Relaxed surfaces of La3Mn4Sn4 (Immm)

Miller indices refer to the conventional cell with roughly a = 4.7 Å, b = 7.3 Å, c = 15.4 Å. A slab's termination, or an adsorbate's site, needn't be the most stable one. Unless it was free, the lattice is the bulk crystal's, which may come from another functional.

A (011) slab (6 La, 8 Mn and 8 Sn atoms), relaxed in r2SCAN:
22
Lattice="4.7108 0 0 2.3554 8.5524 0 0 0 27.4769" pbc="T T F"
La 2.355 8.546 7.917
Sn 2.355 2.181 8.211
Mn 2.355 4.902 8.302
Sn 4.711 6.397 8.861
Mn 2.355 0.313 10.265
La 4.711 3.342 10.253
Mn 2.355 6.431 10.508
Sn 4.711 0.391 11.85
Sn 2.355 4.382 12.39
Mn 2.355 1.589 12.777
La 4.711 6.761 12.904
La 4.711 3.244 14.572
Mn 2.355 8.416 14.699
Sn 2.355 5.623 15.086
Sn 2.355 1.062 15.626
Mn 2.355 3.574 16.968
Mn 4.711 1.141 17.212
La 4.711 6.664 17.223
Sn 4.711 3.609 18.616
Mn 2.355 5.104 19.172
Sn 2.355 7.825 19.264
La 2.355 1.46 19.559

A (011) slab with N added as an adsorbate (12 La, 16 Mn, 1 N and 16 Sn atoms, net moment 0.4 μB), relaxed in r2SCAN with the first 22 atoms held:
45
Lattice="2.3554 8.5524 0 -9.4216 0 0 0 0 27.4769" pbc="T T F"
La -7.066 8.546 6.667
La -2.355 8.546 6.667
Sn -7.066 2.181 6.961
Sn -2.355 2.181 6.961
Mn -7.066 4.902 7.052
Mn -2.355 4.902 7.052
Sn -4.711 6.397 7.611
Sn 0 6.397 7.611
Mn -7.066 0.313 9.015
Mn -2.355 0.313 9.015
La -4.711 3.342 9.003
La 0 3.342 9.003
Mn -7.066 6.431 9.258
Mn -2.355 6.431 9.258
Sn -4.711 0.391 10.6
Sn 0 0.391 10.6
Sn -7.066 4.382 11.14
Sn -2.355 4.382 11.14
Mn -7.066 1.589 11.527
Mn -2.355 1.589 11.527
La -4.711 6.761 11.654
La 0 6.761 11.654
La -4.707 3.232 13.326
La -0.003 3.233 13.338
Mn -2.358 8.395 13.444
Mn -7.061 8.388 13.462
Sn -7.057 5.616 13.821
Sn -2.365 5.62 13.832
Sn -7.065 1.062 14.347
Sn -2.354 1.015 14.367
Mn -2.369 3.532 15.641
Mn -7.057 3.576 15.8
Mn -4.743 1.134 16.006
Mn 0.039 1.074 16.033
La -0.002 6.633 15.971
La -4.709 6.672 16.014
Sn -4.654 3.603 17.242
Sn -0.058 3.579 17.207
Mn -2.351 5.092 17.935
Sn -7.1 7.673 17.978
Sn -2.331 7.791 17.99
La -2.344 1.394 18.335
Mn -7.09 4.931 18.539
La -7.078 1.595 18.821
N -7.096 3.498 19.62

A (011) slab with O added as an adsorbate (12 La, 16 Mn, 1 O and 16 Sn atoms, net moment 0.7 μB), relaxed in r2SCAN with the first 22 atoms held:
45
Lattice="2.3554 8.5524 0 -9.4216 0 0 0 0 27.4769" pbc="T T F"
La -7.066 8.546 6.667
La -2.355 8.546 6.667
Sn -7.066 2.181 6.961
Sn -2.355 2.181 6.961
Mn -7.066 4.902 7.052
Mn -2.355 4.902 7.052
Sn -4.711 6.397 7.611
Sn 0 6.397 7.611
Mn -7.066 0.313 9.015
Mn -2.355 0.313 9.015
La -4.711 3.342 9.003
La 0 3.342 9.003
Mn -7.066 6.431 9.258
Mn -2.355 6.431 9.258
Sn -4.711 0.391 10.6
Sn 0 0.391 10.6
Sn -7.066 4.382 11.14
Sn -2.355 4.382 11.14
Mn -7.066 1.589 11.527
Mn -2.355 1.589 11.527
La -4.711 6.761 11.654
La 0 6.761 11.654
La -4.703 3.245 13.334
La -0.007 3.244 13.345
Mn -7.064 8.405 13.443
Mn -2.357 8.412 13.427
Sn -7.062 5.63 13.824
Sn -2.361 5.639 13.835
Sn -2.354 1.035 14.382
Sn -7.067 1.075 14.351
Mn -2.365 3.568 15.637
Mn -7.057 3.592 15.776
Mn -4.746 1.112 15.99
Mn 0.042 1.053 16.019
La -4.703 6.686 16.017
La -0.01 6.657 16
Sn -4.656 3.605 17.207
Sn -0.054 3.582 17.18
Mn -2.352 5.119 17.904
Sn -7.076 7.714 18.027
Sn -2.356 7.824 18.034
La -2.346 1.408 18.297
Mn -7.073 4.961 18.537
La -7.077 1.645 18.776
O -7.074 3.471 19.714

A (011) slab (12 La, 16 Mn and 16 Sn atoms), relaxed in r2SCAN with the first 22 atoms held:
44
Lattice="2.3554 8.5524 0 -9.4216 0 0 0 0 27.4769" pbc="T T F"
La -7.066 8.546 6.667
La -2.355 8.546 6.667
Sn -7.066 2.181 6.961
Sn -2.355 2.181 6.961
Mn -7.066 4.902 7.052
Mn -2.355 4.902 7.052
Sn -4.711 6.397 7.611
Sn 0 6.397 7.611
Mn -7.066 0.313 9.015
Mn -2.355 0.313 9.015
La -4.711 3.342 9.003
La 0 3.342 9.003
Mn -7.066 6.431 9.258
Mn -2.355 6.431 9.258
Sn -4.711 0.391 10.6
Sn 0 0.391 10.6
Sn -7.066 4.382 11.14
Sn -2.355 4.382 11.14
Mn -7.066 1.589 11.527
Mn -2.355 1.589 11.527
La -4.711 6.761 11.654
La 0 6.761 11.654
La -4.71 3.243 13.314
La 0 3.244 13.317
Mn -7.066 8.421 13.447
Mn -2.355 8.419 13.45
Sn -7.065 5.63 13.83
Sn -2.356 5.626 13.832
Sn -7.066 1.065 14.381
Sn -2.355 1.065 14.381
Mn -7.064 3.588 15.72
Mn -2.356 3.578 15.72
Mn -4.71 1.146 15.966
Mn -0.001 1.138 15.966
La -4.711 6.665 15.973
La 0.001 6.66 15.974
Sn -4.711 3.612 17.374
Sn 0 3.607 17.37
Mn -7.068 5.105 17.933
Mn -2.353 5.107 17.93
Sn -7.066 7.825 18.025
Sn -2.355 7.827 18.02
La -7.067 1.462 18.319
La -2.354 1.46 18.318
